Relaxed structures from a DFT study of Sn on Al's site in ScAl7N8 (Cm)

They can include metastable forms and reference structures, such as a clean host or a free molecule. Learned potentials proposed many of the starting structures, and made any amorphous part.

A periodic cell (Al55N64Sc8Sn, charge -1), relaxed in r2SCAN:
128
Lattice="-10.0372 -6.3218 -0.0035 10.0372 -6.3218 0.0035 0.0141 -6.3218 10.9645" pbc="T T T"
N -2.911 -9.488 0.024
Al 0.057 -9.503 0.036
N 2.006 -9.513 0.019
Sc -5.014 -9.425 0.027
N -2.446 -6.261 0.037
Sc -0.128 -6.302 0.015
N 2.033 -6.327 0.013
Al 5.036 -6.322 0.042
N 6.998 -6.322 0.028
Sc -5.028 -3.194 0.011
N -2.948 -3.161 0.019
Al 0.035 -3.145 0.028
Al 2.539 -11.117 0.946
Al 2.532 -7.887 0.943
Al 2.54 -4.758 0.943
Al -2.464 -11.051 0.955
N -0.575 -10.988 1
Al -7.623 -7.951 1.005
N -0.489 -8.048 1.028
Al -2.37 -7.924 0.951
Al 7.56 -7.908 0.957
N 4.432 -7.83 0.989
N -5.616 -4.871 1.011
N 4.434 -4.843 0.99
Al -2.343 -4.677 0.985
N -0.591 -1.658 1.005
N -0.483 -4.569 1.056
N -5.855 -8.075 1.262
N -3.083 -11.074 2.764
Al 0.025 -11.051 2.761
N 1.935 -11.065 2.763
N -8.188 -7.918 2.828
Al -5.001 -7.93 2.838
N -3.078 -7.887 2.752
Al 0.072 -7.931 2.771
N 1.972 -7.925 2.779
Al 5.045 -7.895 2.752
N 6.956 -7.891 2.77
Al 10.012 -7.917 2.792
Al -4.972 -4.791 2.76
N -3.067 -4.761 2.76
Al 5.038 -4.759 2.754
Al 0.076 -4.706 2.789
N 1.975 -4.724 2.787
Al -2.506 -9.483 3.645
N -0.623 -9.486 3.56
N -5.646 -6.331 3.58
N 4.411 -6.335 3.56
N -0.65 -3.166 3.579
Al 2.498 -12.657 3.658
Al -2.46 -12.636 3.673
N -0.551 -12.63 3.685
Al -7.445 -9.474 3.674
N -5.529 -9.513 3.731
Al 2.593 -9.5 3.66
N 4.509 -9.508 3.658
Al 7.515 -9.489 3.663
Al -2.423 -6.325 3.658
N -0.501 -6.324 3.671
Al 2.532 -6.325 3.656
Sc 0.003 -15.805 5.494
N -2.959 -12.64 5.497
Al 0.035 -12.641 5.522
N 1.989 -12.642 5.516
Sc 5.023 -12.64 5.508
N -7.97 -9.478 5.494
Al -4.965 -9.474 5.527
N -3.016 -9.478 5.508
Sc 0.002 -9.478 5.487
N 2.074 -9.492 5.479
Al 5.057 -9.497 5.509
N 7.001 -9.484 5.512
N -2.945 -6.321 5.483
Al 0.041 -6.32 5.522
N 1.998 -6.323 5.512
Sc 5.003 -6.321 5.507
Al -2.463 -14.208 6.435
Al 2.566 -14.24 6.438
Al -2.459 -11.076 6.437
Al 7.565 -11.074 6.44
Al -7.479 -11.04 6.434
Al 2.565 -11.048 6.436
N -5.602 -10.936 6.439
N 4.442 -8.027 6.45
Al -2.465 -7.884 6.435
Al 2.563 -7.928 6.434
N -0.579 -14.134 6.469
N -0.578 -11.147 6.47
N 4.446 -10.971 6.487
N -5.588 -7.989 6.486
N -0.589 -7.805 6.471
N -0.595 -4.836 6.472
N -3.061 -14.222 8.243
Al 0.071 -14.215 8.222
N 1.97 -14.22 8.244
Al 0.069 -11.071 8.221
N 1.964 -11.069 8.238
Al 10.042 -11.067 8.234
N -8.146 -11.048 8.224
Al -4.995 -11.022 8.18
Al -4.99 -7.912 8.249
N -3.079 -7.915 8.248
Al 0.008 -7.893 8.23
N 1.897 -7.913 8.222
Al 5.05 -7.915 8.225
N -3.076 -11.058 8.251
Al 5.041 -11.032 8.257
N 6.957 -11.039 8.255
N -5.709 -12.598 8.836
N -0.527 -12.643 8.965
N -5.631 -9.485 9.036
N 4.383 -9.47 9.04
N -0.635 -6.321 9.024
Al 2.52 -15.814 9.127
Al -7.536 -12.641 9.074
Al -2.396 -12.638 9.113
Al 7.519 -12.638 9.137
N -0.532 -9.489 9.148
Al 2.509 -9.476 9.131
Al -2.433 -15.788 9.161
N -0.515 -15.795 9.154
Al 2.565 -12.642 9.166
N 4.496 -12.64 9.159
Al -2.441 -9.49 9.152
Sn -4.903 -12.901 10.903
N -7.965 -12.682 10.947
Sc 10.032 -12.647 10.963
N 1.953 -9.5 10.962

A periodic cell (Al55N64Sc8Sn, charge -3), relaxed in r2SCAN:
128
Lattice="-10.0372 -6.3218 -0.0035 10.0372 -6.3218 0.0035 0.0141 -6.3218 10.9645" pbc="T T T"
N -2.916 -9.486 0.009
Al 0.031 -9.504 0.021
Sc -0.132 -6.328 0.004
N 2.037 -6.321 0.008
Al 5.027 -6.319 0.039
N 6.995 -6.325 0.012
N -2.915 -3.174 0.017
Al 0.044 -3.14 0.029
N 1.973 -3.14 0.008
N -2.445 -6.338 0.051
Al -2.49 -11.055 0.935
Al 2.575 -7.902 0.924
Al 7.545 -7.922 0.938
Al 2.569 -4.748 0.925
Al 2.463 -11.054 0.978
N -0.596 -10.995 0.991
N -0.485 -8.064 1.04
Al -2.356 -7.954 0.961
Al -7.532 -7.858 0.953
N 4.463 -7.83 0.964
N 4.459 -4.791 0.965
Al -2.367 -4.712 0.957
N -0.484 -4.589 1.033
N -0.593 -1.652 0.988
N -5.728 -7.816 1.147
N -5.83 -4.609 1.269
N -3.065 -7.881 2.749
Al 5.036 -7.899 2.742
Al 5.038 -4.749 2.74
N -3.082 -11.072 2.754
Al -0.024 -11.057 2.767
N 1.847 -11.061 2.808
Al 5.044 -11.065 2.817
N -8.152 -7.901 2.775
Al -4.988 -7.856 2.78
Al 0.096 -7.941 2.768
N 1.994 -7.925 2.774
N 6.956 -7.9 2.756
Al 10.032 -7.91 2.76
N -3.065 -4.768 2.752
Al 0.093 -4.712 2.764
N 1.992 -4.724 2.773
N -0.626 -3.165 3.549
Al 2.497 -12.636 3.647
Al -2.513 -9.475 3.635
N -0.639 -9.478 3.558
Al 7.53 -9.494 3.634
N -5.651 -6.314 3.608
Al -2.405 -6.325 3.645
N 4.441 -6.319 3.592
N -0.581 -12.65 3.674
Al -2.497 -12.65 3.669
Al -7.439 -9.459 3.651
N -5.526 -9.458 3.658
Al 2.612 -9.51 3.657
N 4.524 -9.475 3.721
N -0.479 -6.325 3.662
Al 2.564 -6.325 3.657
N -2.992 -12.649 5.487
Al 0.026 -12.645 5.499
N 1.97 -12.643 5.501
N -7.972 -9.47 5.466
N -3.018 -9.465 5.482
Sc 0.01 -9.484 5.478
N 2.069 -9.495 5.481
Al 5.085 -9.53 5.509
N 7.035 -9.514 5.484
Al -4.964 -9.427 5.47
Sc -4.992 -6.323 5.502
N -2.924 -6.329 5.468
Al 0.069 -6.33 5.519
N 2.029 -6.327 5.517
Sc 0.005 -3.172 5.474
Sc -5.092 -12.654 5.616
Al -2.468 -14.222 6.397
Al 2.557 -14.233 6.422
N -0.58 -14.141 6.437
N -0.595 -11.154 6.446
Al -2.484 -11.079 6.41
Al 2.562 -11.054 6.426
Al 7.578 -11.088 6.426
Al -7.441 -11.028 6.445
N -5.578 -10.841 6.39
N 4.47 -8.124 6.44
Al -2.463 -7.891 6.423
N 4.441 -11.004 6.478
N -5.6 -7.969 6.469
Al 2.607 -7.944 6.462
N -0.593 -7.81 6.457
N -0.591 -4.849 6.454
N -3.03 -14.254 8.185
Al 0.043 -14.216 8.2
N 1.938 -14.206 8.222
N -3.065 -11.063 8.214
Al 0.043 -11.081 8.205
N 1.937 -11.083 8.226
Al 5.03 -11.058 8.246
N 6.952 -11.055 8.237
Al 10.02 -11.065 8.22
N -8.195 -11.015 8.199
Al -5.017 -11.013 8.197
Al -5.011 -7.924 8.244
N -3.087 -7.93 8.235
Al -0.014 -7.91 8.22
N 1.849 -7.947 8.216
Al 5.049 -7.934 8.26
N -5.873 -12.631 8.352
Al -7.563 -12.634 8.993
N -0.551 -12.649 8.955
N -5.694 -9.46 8.998
N 4.349 -9.529 9.003
N -0.651 -6.327 9.007
Al -2.449 -15.789 9.139
N -0.542 -15.797 9.137
Al 2.486 -15.801 9.115
Al -2.426 -12.668 9.097
N 4.486 -12.65 9.147
Al 7.505 -12.652 9.126
N -0.539 -9.501 9.144
Al 2.495 -9.489 9.117
Al 2.557 -12.646 9.156
Al -2.453 -9.514 9.152
Sn -4.816 -12.686 10.601
Sc -5.006 -15.614 10.926
N -7.973 -12.626 10.893
Sc -0.007 -6.322 10.939
N 1.953 -15.802 10.954
Sc -5.019 -9.695 10.953

A periodic cell (Al55N64Sc8Sn, charge -2, atomic moments summing to 0.5 μB), relaxed in r2SCAN:
128
Lattice="-10.0372 -6.3218 -0.0035 10.0372 -6.3218 0.0035 0.0141 -6.3218 10.9645" pbc="T T T"
N -2.932 -9.477 0.018
Al 0.044 -9.506 0.022
N 1.97 -9.493 0
Sc -0.138 -6.322 0.012
N 2.025 -6.322 0.005
Al 5.022 -6.322 0.035
N 6.986 -6.322 0.015
N -2.932 -3.168 0.017
N 1.97 -3.151 0.001
Al 0.044 -3.138 0.022
N -2.474 -6.323 0.083
Al -2.487 -11.053 0.941
Al 2.549 -7.891 0.93
Al 7.55 -7.913 0.945
Al 2.549 -4.752 0.93
Al 2.5 -11.082 0.954
N -0.594 -10.993 0.986
N -0.484 -8.065 1.034
Al -2.356 -7.951 0.978
Al -7.538 -7.884 0.951
N 4.443 -7.835 0.971
N 4.443 -4.808 0.971
Al -2.356 -4.693 0.978
N -0.484 -4.579 1.034
N -0.595 -1.651 0.986
N -5.726 -7.875 1.14
N -5.725 -4.769 1.139
Al -5.001 -11.072 2.742
Al 5.036 -7.893 2.745
N -3.085 -11.07 2.757
Al -0.003 -11.054 2.756
N 1.889 -11.062 2.773
N -8.149 -7.903 2.77
Al -4.986 -7.876 2.784
N -3.066 -7.882 2.76
Al 0.084 -7.934 2.771
N 1.981 -7.922 2.774
N 6.952 -7.895 2.761
Al 10.034 -7.911 2.759
Al -4.986 -4.767 2.783
N -3.066 -4.761 2.759
Al 0.083 -4.71 2.771
N 1.98 -4.722 2.774
Al 2.498 -12.644 3.646
Al -2.509 -9.479 3.64
N -0.63 -9.483 3.553
Al 7.528 -9.487 3.643
N -5.651 -6.322 3.589
N 4.425 -6.322 3.579
N -0.631 -3.16 3.554
Al -2.486 -12.644 3.668
N -0.567 -12.643 3.67
Al -7.446 -9.461 3.653
N -5.532 -9.467 3.666
Al 2.592 -9.504 3.657
N 4.506 -9.498 3.669
Al -2.414 -6.322 3.655
N -0.491 -6.322 3.666
Al 2.546 -6.322 3.654
N -2.993 -12.644 5.488
Al 0.021 -12.644 5.503
N 1.968 -12.644 5.498
Sc 5.031 -12.644 5.499
N -7.981 -9.468 5.468
N -3.019 -9.466 5.489
Sc -0.006 -9.481 5.482
N 2.057 -9.498 5.471
Al 5.071 -9.532 5.481
N 7.018 -9.5 5.492
Sc 10.031 -9.485 5.486
Al -4.966 -9.434 5.477
N -2.94 -6.322 5.475
Al 0.056 -6.322 5.521
N 2.016 -6.322 5.511
Sc -5.088 -12.644 5.579
Al -2.481 -14.211 6.415
Al 2.552 -14.233 6.422
Al -2.481 -11.077 6.415
Al 2.552 -11.054 6.422
Al 7.567 -11.08 6.429
Al -7.457 -11.026 6.437
N -5.591 -10.855 6.395
N 4.447 -8.11 6.398
Al -2.47 -7.885 6.425
Al 2.58 -7.94 6.441
N -0.595 -14.134 6.452
N -0.595 -11.154 6.451
N 4.434 -10.995 6.473
N -5.604 -7.97 6.469
N -0.6 -7.804 6.459
N -0.599 -4.84 6.459
N -3.073 -14.235 8.217
Al 0.036 -14.208 8.21
N 1.934 -14.208 8.226
N -3.073 -11.053 8.217
Al 0.036 -11.08 8.21
N 1.934 -11.081 8.225
Al 10.019 -11.06 8.224
N -8.189 -11.019 8.201
Al -5.013 -11.021 8.182
Al 5.028 -11.048 8.241
N 6.947 -11.044 8.242
Al -5.01 -7.918 8.238
N -3.091 -7.922 8.239
Al -0.019 -7.906 8.22
N 1.848 -7.948 8.205
Al 5.024 -7.945 8.186
N -5.85 -12.644 8.425
Al -7.567 -12.644 8.987
N -0.572 -12.644 8.971
N -5.682 -9.468 9.004
N 4.356 -9.499 9.008
N -0.651 -6.322 9.012
Al -2.455 -15.784 9.148
N -0.544 -15.79 9.145
Al 2.489 -15.803 9.112
Al -2.453 -12.644 9.122
N 4.48 -12.644 9.147
Al 7.504 -12.644 9.127
Al -2.455 -9.504 9.148
N -0.544 -9.497 9.145
Al 2.489 -9.486 9.112
Al 2.55 -12.644 9.152
Sn -4.867 -12.645 10.699
Sc -5.015 -15.684 10.947
N -7.956 -12.644 10.89
Sc -5.016 -9.603 10.946
Sc 0.005 -6.322 10.938

A periodic cell (Al55N64Sc8Sn, atomic moments summing to 0.7 μB), relaxed in r2SCAN:
128
Lattice="-10.0372 -6.3218 -0.0035 10.0372 -6.3218 0.0035 0.0141 -6.3218 10.9645" pbc="T T T"
N -2.948 -9.488 0.006
Al 0.033 -9.494 0.022
N 1.958 -9.472 0.002
N -2.698 -6.356 0.028
Sc -0.065 -6.333 0.003
N 2.039 -6.32 0.001
Al 5.046 -6.327 0.032
N 7.001 -6.323 0.017
N -2.926 -3.162 0.014
Sc 5.015 -3.158 0.001
Al 0.054 -3.149 0.025
N 2.002 -3.147 0.011
Al -2.47 -11.06 0.947
Al -7.505 -7.871 0.94
Al 2.543 -7.886 0.941
Al 7.576 -7.911 0.95
Al 2.54 -4.759 0.942
N -0.584 -10.98 0.993
Al 2.451 -11.035 0.984
Al -2.388 -7.968 0.978
N -0.525 -8.036 1.019
N -5.614 -7.809 1.01
N 4.432 -7.808 0.984
N 4.431 -4.831 0.983
Al -2.383 -4.698 0.965
N -0.516 -4.621 1.009
N -0.574 -1.666 0.988
N -5.763 -4.656 1.184
Al -10.009 -7.919 2.748
Al 5.044 -7.885 2.746
Al 5.047 -4.758 2.745
N -3.08 -11.079 2.757
Al -0.003 -11.048 2.768
N 1.887 -11.048 2.798
Al 5.049 -11.049 2.834
N -8.1 -7.906 2.751
Al -4.975 -7.873 2.766
N -3.071 -7.889 2.757
Al 0.059 -7.93 2.769
N 1.96 -7.921 2.768
N 6.957 -7.894 2.757
N -3.075 -4.755 2.752
Al 0.062 -4.72 2.765
N 1.961 -4.722 2.766
N 4.401 -6.317 3.546
N -0.623 -3.161 3.548
Al -2.516 -9.485 3.649
N -0.64 -9.479 3.557
Al 7.533 -9.479 3.648
N -5.643 -6.32 3.565
Al 2.519 -6.322 3.645
Al -2.447 -12.651 3.659
N -0.535 -12.653 3.669
Al 2.504 -12.637 3.651
Al -7.449 -9.472 3.651
N -5.533 -9.473 3.651
Al 2.583 -9.487 3.671
N 4.5 -9.461 3.704
Al -2.43 -6.323 3.659
N -0.513 -6.322 3.662
N -2.954 -12.649 5.481
Al 0.037 -12.647 5.51
N 1.99 -12.647 5.505
Sc 5.019 -12.65 5.499
N -7.966 -9.479 5.47
Al -4.981 -9.476 5.5
N -3.032 -9.484 5.5
Sc -0.005 -9.488 5.484
N 2.062 -9.489 5.487
Al 5.065 -9.491 5.517
N 7.015 -9.49 5.504
N -2.949 -6.325 5.479
Al 0.037 -6.324 5.513
N 1.992 -6.324 5.5
Sc 5.01 -6.326 5.486
Sc 0 -3.164 5.48
Al -2.458 -14.214 6.421
Al 2.562 -14.241 6.426
Al -2.461 -11.082 6.42
Al 2.561 -11.05 6.428
Al 7.574 -11.083 6.433
Al -7.479 -11.044 6.416
N -5.598 -10.953 6.443
N 4.433 -8.019 6.439
Al -2.468 -7.891 6.429
Al 2.553 -7.926 6.423
N -0.578 -14.136 6.466
N -0.578 -11.16 6.467
N 4.445 -10.974 6.478
N -5.594 -8 6.473
N -0.589 -7.811 6.466
N -0.585 -4.838 6.465
N -3.074 -14.238 8.237
Al 0.059 -14.218 8.217
N 1.956 -14.217 8.233
N -8.125 -11.065 8.214
N -3.066 -11.061 8.233
Al 0.06 -11.077 8.219
N 1.959 -11.076 8.236
Al 5.05 -11.058 8.237
N 6.96 -11.053 8.245
Al -4.983 -11.034 8.204
Al 5.052 -7.963 8.174
Al -4.991 -7.928 8.236
N -3.079 -7.928 8.243
Al 0.014 -7.897 8.225
N 1.908 -7.912 8.221
Al 0.016 -4.756 8.223
N -5.655 -12.688 8.894
N -0.562 -12.648 8.99
N -5.654 -9.489 9.022
N 4.404 -9.489 9.03
N -0.626 -6.326 9.023
Al -2.433 -15.807 9.141
N -0.522 -15.802 9.142
Al 2.506 -15.812 9.119
Al -7.525 -12.65 9.079
Al -2.424 -12.65 9.082
Al 7.527 -12.652 9.126
Al 2.575 -12.648 9.147
Al -2.429 -9.495 9.147
N -0.513 -9.493 9.147
Al 2.517 -9.481 9.116
N 4.498 -12.649 9.152
N -7.947 -12.621 10.943
Sn -4.918 -12.473 10.91
Sc 10.041 -12.643 10.958
Sc -4.999 -9.504 10.961

A periodic cell (Al55N64Sc8Sn, charge -1), relaxed in r2SCAN:
128
Lattice="-10.0372 -6.3218 -0.0035 10.0372 -6.3218 0.0035 0.0141 -6.3218 10.9645" pbc="T T T"
Sc -5.016 -9.456 0.005
N -2.929 -9.469 0.028
Al 0.067 -9.509 0.028
N 1.997 -9.495 0.003
Sc -0.123 -6.32 0.024
N 2.051 -6.321 0.011
Al 5.038 -6.32 0.039
N 6.998 -6.321 0.027
Sc -5.018 -3.182 0.004
N -2.932 -3.174 0.027
N 1.991 -3.15 0.002
Al 0.065 -3.134 0.028
N -2.379 -6.317 0.112
Al 2.538 -7.883 0.941
Al 2.538 -4.758 0.941
Al -2.464 -11.051 0.952
Al 2.514 -11.074 0.954
N -0.577 -10.991 0.994
N -0.45 -8.077 1.046
Al -7.535 -7.897 0.956
Al -2.318 -7.95 0.995
Al 7.572 -7.913 0.955
N 4.439 -7.816 0.989
N 4.439 -4.826 0.988
Al -2.316 -4.689 0.997
N -0.449 -4.563 1.048
N -0.579 -1.651 0.994
N -5.701 -7.911 1.107
N -5.68 -4.755 1.084
Al -4.987 -11.074 2.75
N -3.072 -11.074 2.764
Al 0.021 -11.05 2.763
N 1.92 -11.056 2.769
Al -10.021 -7.913 2.761
N -8.124 -7.909 2.771
Al -4.966 -7.89 2.784
N -3.053 -7.89 2.766
Al 0.094 -7.938 2.785
N 1.989 -7.921 2.783
Al 5.051 -7.889 2.753
N 6.965 -7.889 2.768
Al -4.964 -4.758 2.775
N -3.052 -4.753 2.766
Al 0.094 -4.703 2.786
N 1.989 -4.721 2.784
Al 2.512 -12.643 3.644
N -0.618 -9.489 3.569
N -5.634 -6.321 3.56
N 4.424 -6.321 3.563
N -0.62 -3.153 3.57
Al -2.451 -12.642 3.674
N -0.536 -12.641 3.678
Al -7.436 -9.466 3.663
N -5.521 -9.473 3.673
Al -2.497 -9.485 3.656
Al 2.602 -9.498 3.664
N 4.517 -9.495 3.669
Al 7.539 -9.48 3.659
Al -2.408 -6.321 3.659
N -0.488 -6.321 3.668
Al 2.543 -6.321 3.657
Sc 0.006 -15.803 5.495
Sc -5.039 -12.642 5.517
N -2.959 -12.643 5.497
Al 0.041 -12.643 5.517
N 1.996 -12.642 5.502
Sc 5.028 -12.642 5.492
N -7.965 -9.468 5.476
Al -4.962 -9.454 5.494
N -3.015 -9.48 5.507
Sc 0.006 -9.482 5.495
N 2.073 -9.496 5.478
Al 5.074 -9.509 5.495
N 7.021 -9.485 5.509
N -2.942 -6.321 5.481
Al 0.049 -6.321 5.522
N 2.006 -6.321 5.51
Al -2.459 -14.205 6.441
Al 2.569 -14.235 6.431
Al -2.459 -11.081 6.442
Al 7.571 -11.077 6.436
Al -7.47 -11.034 6.426
Al 2.569 -11.05 6.431
N -5.595 -10.907 6.405
N 4.444 -8.056 6.409
Al -2.466 -7.886 6.433
Al 2.568 -7.929 6.429
N -0.575 -14.132 6.471
N -0.576 -11.153 6.471
N 4.452 -10.979 6.48
N -5.585 -7.983 6.476
N -0.593 -7.804 6.466
N -0.594 -4.838 6.466
N -3.074 -14.223 8.248
Al 0.066 -14.207 8.226
N 1.968 -14.214 8.237
Al 0.066 -11.079 8.226
N 1.967 -11.072 8.236
Al 10.034 -11.061 8.228
N -8.162 -11.031 8.206
Al -5.001 -11.035 8.159
Al 5.048 -11.039 8.246
Al -4.988 -7.921 8.242
Al -0.002 -7.902 8.224
N 1.877 -7.932 8.209
Al 5.038 -7.924 8.167
N -3.077 -11.064 8.252
N 6.962 -11.04 8.255
N -3.075 -7.923 8.251
N -5.783 -12.638 8.672
Al -7.559 -12.642 9.027
N -0.544 -12.643 8.977
N -5.638 -9.495 9.023
N 4.398 -9.466 9.026
N -0.632 -6.321 9.021
Al 2.517 -15.812 9.118
Al 7.521 -12.642 9.136
Al 2.516 -9.474 9.118
Al -2.435 -15.783 9.157
N -0.524 -15.792 9.154
Al -2.428 -12.645 9.162
Al 2.57 -12.643 9.163
N 4.503 -12.642 9.155
Al -2.436 -9.502 9.157
N -0.525 -9.493 9.153
Sn -4.892 -12.669 10.836
N -7.945 -12.646 10.922
Sc 0.012 -6.321 10.951

A periodic cell (Al55N64Sc8Sn, charge -3), relaxed in r2SCAN:
128
Lattice="-10.0372 -6.3218 -0.0035 10.0372 -6.3218 0.0035 0.0141 -6.3218 10.9645" pbc="T T T"
N -2.912 -9.482 0.018
Al 0.038 -9.502 0.029
N 1.953 -9.488 0.001
Sc -0.13 -6.324 0.011
N 2.041 -6.321 0.011
Al 5.028 -6.321 0.043
N 6.998 -6.323 0.019
N -2.912 -3.167 0.021
Al 0.042 -3.14 0.031
N 1.964 -3.148 0.007
N -2.427 -6.328 0.051
Al -2.489 -11.05 0.944
Al 2.576 -7.9 0.929
Al 7.546 -7.919 0.947
Al 2.575 -4.744 0.93
Al 2.476 -11.073 0.976
N -0.594 -10.99 0.997
N -0.482 -8.061 1.044
Al -7.547 -7.875 0.966
Al -2.357 -7.946 0.963
N 4.465 -7.841 0.969
N 4.464 -4.795 0.967
Al -2.361 -4.706 0.961
N -0.482 -4.584 1.041
N -0.593 -1.652 0.996
N -5.762 -7.873 1.19
N -5.795 -4.702 1.228
Al -4.998 -11.068 2.74
Al 5.039 -7.897 2.745
N -3.08 -11.068 2.762
Al -0.016 -11.054 2.77
N 1.863 -11.063 2.805
Al 5.046 -11.084 2.81
N -8.162 -7.901 2.793
Al -4.989 -7.867 2.796
N -3.063 -7.877 2.755
Al 0.095 -7.933 2.773
N 1.993 -7.923 2.781
N 6.957 -7.899 2.766
Al 10.027 -7.911 2.77
N -3.063 -4.768 2.756
Al 0.094 -4.712 2.771
N 1.992 -4.721 2.781
Al -2.51 -9.472 3.64
N -0.632 -9.475 3.562
Al 7.53 -9.495 3.641
N -5.648 -6.319 3.624
N 4.442 -6.32 3.593
N -0.628 -3.167 3.558
Al -2.492 -12.645 3.671
N -0.577 -12.645 3.679
Al 2.501 -12.641 3.657
Al -7.434 -9.457 3.658
N -5.522 -9.467 3.683
Al 2.608 -9.508 3.662
N 4.52 -9.487 3.705
Al -2.405 -6.322 3.654
N -0.48 -6.322 3.673
Al 2.565 -6.322 3.661
N -2.986 -12.645 5.49
Al 0.03 -12.644 5.505
N 1.974 -12.643 5.51
Sc 5.049 -12.644 5.517
N -7.967 -9.472 5.477
N -3.011 -9.463 5.49
Sc 0.011 -9.478 5.482
N 2.071 -9.493 5.484
Al 5.082 -9.527 5.504
N 7.031 -9.507 5.492
Al -4.958 -9.435 5.489
N -2.923 -6.324 5.478
Al 0.069 -6.324 5.527
N 2.03 -6.323 5.523
Sc 0.01 -3.169 5.481
Sc -5.082 -12.647 5.605
Al -2.469 -14.216 6.407
Al 2.562 -14.234 6.429
N -0.581 -14.139 6.444
N -0.586 -11.15 6.447
Al -2.474 -11.076 6.413
Al 2.563 -11.053 6.43
Al 7.578 -11.081 6.432
N -5.572 -10.852 6.416
N 4.468 -8.113 6.433
Al -2.461 -7.887 6.43
Al -7.437 -11.026 6.454
N 4.443 -10.997 6.482
N -5.595 -7.97 6.478
Al 2.603 -7.941 6.462
N -0.59 -7.805 6.464
N -0.59 -4.842 6.463
N -3.041 -14.244 8.199
Al 0.046 -14.213 8.206
N 1.939 -14.207 8.227
N -3.052 -11.055 8.21
Al 0.046 -11.077 8.208
N 1.938 -11.081 8.228
Al 10.025 -11.062 8.229
N -8.188 -11.018 8.209
Al -5.007 -11.019 8.229
N 6.954 -11.047 8.243
N -3.083 -7.924 8.241
Al -0.012 -7.906 8.227
N 1.851 -7.946 8.217
Al 5.032 -11.05 8.253
Al -5.007 -7.92 8.251
Al 5.041 -7.941 8.251
N -5.864 -12.64 8.392
Al -7.564 -12.64 9.004
N -0.546 -12.645 8.959
N -5.692 -9.453 9.007
N 4.348 -9.52 9.01
N -0.65 -6.323 9.013
N -0.538 -15.792 9.145
Al 2.491 -15.8 9.122
Al -2.42 -12.653 9.1
N 4.488 -12.645 9.15
Al 7.506 -12.646 9.132
N -0.539 -9.497 9.147
Al 2.493 -9.488 9.122
Al -2.449 -15.783 9.151
Al 2.558 -12.644 9.158
Al -2.451 -9.51 9.155
Sn -4.818 -12.665 10.605
Sc -5.005 -15.597 10.941
N -7.977 -12.638 10.9
Sc 10.03 -12.643 10.951
Sc -5.01 -9.695 10.95

A periodic cell (Al27N32Sc4Sn, charge -3), relaxed in r2SCAN:
64
Lattice="-5.0116 6.3218 5.4805 5.0116 6.3218 -5.4805 -5.0257 6.3218 -5.484" pbc="T T T"
Al -0.114 11.078 -8.172
N -0.661 9.456 -7.427
Al -2.525 9.44 -7.271
Al -2.466 12.669 -7.258
N -0.583 12.685 -7.263
N -3.175 15.783 -5.563
N 2.39 6.414 -5.525
Sc 0.063 9.404 -5.539
N 2.124 9.491 -5.541
Al -4.915 9.442 -5.379
N -2.99 9.461 -5.407
Sc -5.056 12.643 -5.398
N -2.973 12.668 -5.444
N -0.56 11.1 -4.568
Al -2.418 14.3 -4.566
N -5.637 14.405 -4.602
Al -2.501 7.85 -4.517
Al 2.654 7.987 -4.545
N -5.58 10.902 -4.503
Al -2.446 11.082 -4.548
N -5.612 17.303 -4.49
N -0.625 7.812 -4.441
N -5.52 7.999 -4.393
Al -4.984 14.305 -2.858
Al 0.039 11.053 -2.805
N -3.061 14.289 -2.779
Al 0.084 4.685 -2.733
Al 0.033 7.846 -2.709
N -3.074 7.924 -2.685
N 1.939 7.891 -2.747
Al -5.008 11.07 -2.713
N -3.073 11.075 -2.735
N 2.042 4.738 -2.595
N -3.3 4.832 -2.612
Al -4.98 7.934 -2.644
N -5.675 12.729 -2.324
Al -2.263 3.281 -2.061
N -0.579 12.615 -2.05
N -0.615 6.281 -1.896
Al -7.531 9.492 -1.852
N -5.658 9.493 -1.899
N -0.56 9.494 -1.887
Al -7.46 12.646 -1.899
Al -2.456 12.698 -1.919
Al -2.517 6.321 -1.818
Al -2.464 9.512 -1.819
N -0.372 3.04 -1.654
Al -0.039 9.524 -0.055
Al -4.955 6.309 0.014
N -3 6.323 0.038
N -2.931 9.508 -0.003
N -8.012 12.619 -0.021
Sc -0.147 12.676 -0.039
Sc -5.063 9.665 0.127
Sn -4.887 12.311 0.247
Al -2.424 4.703 0.921
N -5.55 7.774 0.928
Al -2.47 7.945 0.939
Al -7.748 11.002 0.999
Al -2.521 11.081 0.992
N -6.26 10.291 1.698
N -3.088 4.723 2.714
Al -4.967 7.895 2.709
N -3.092 7.911 2.733

A periodic cell (Al27N32Sc4Sn, charge -2, atomic moments summing to 0.6 μB), relaxed in r2SCAN:
64
Lattice="-5.0116 6.3218 5.4805 5.0116 6.3218 -5.4805 -5.0257 6.3218 -5.484" pbc="T T T"
Al 0.034 11.04 -8.134
N -0.669 9.49 -7.391
Al -2.537 9.491 -7.306
Al -2.466 12.64 -7.282
N -0.568 12.635 -7.274
N -3.017 6.364 -5.484
N -3.155 9.529 -5.508
N 2.121 9.473 -5.472
N -2.963 12.647 -5.459
Sc 0.003 9.373 -5.444
Sc -5.037 12.645 -5.418
Al -4.95 15.807 -5.395
N -3.025 15.817 -5.438
Sn 0.093 6.661 -5.323
Al -2.454 11.041 -4.56
Al 2.553 7.874 -4.53
N -5.561 8.018 -4.454
Al -2.718 7.968 -4.467
N -5.63 10.938 -4.536
N -0.582 11.165 -4.527
Al -2.461 14.22 -4.538
N -5.598 14.34 -4.469
N -5.493 17.248 -4.398
N -1.001 8.266 -4.092
Al -5 11.008 -2.793
Al 0.027 11.059 -2.765
N -3.078 4.739 -2.673
Al 0.025 4.801 -2.726
N 1.936 4.766 -2.73
Al -5.057 7.917 -2.675
Al 0.024 7.932 -2.654
N 1.963 7.907 -2.666
N -3.07 11.027 -2.741
Al -5.012 14.219 -2.669
N -3.073 14.221 -2.727
N -3.206 7.907 -2.592
N -5.687 12.561 -2.111
N -0.544 12.663 -2.053
N -0.542 3.166 -1.863
N -0.624 6.338 -1.877
N -5.672 9.503 -1.919
Al -7.525 12.639 -1.852
Al -2.412 12.621 -1.892
Al -2.447 3.149 -1.817
Al -2.517 6.338 -1.803
Al -7.538 9.506 -1.814
Al -2.415 9.468 -1.816
N -0.5 9.546 -1.704
Al -0.029 3.16 -0.012
Al -4.987 6.326 0.036
N -2.938 9.494 0.027
Sc -5.017 9.554 0.001
N -2.438 12.545 -0.031
Sc -0.169 12.622 -0.02
N -3.032 6.328 0.05
N -5.593 7.851 0.945
Al -2.47 4.717 0.953
Al -2.448 7.926 0.962
Al -2.338 11.001 0.979
Al -7.557 11.126 0.96
N -5.685 11.167 1.031
N -3.105 4.722 2.746
Al -4.967 7.916 2.7
N -3.087 7.923 2.747
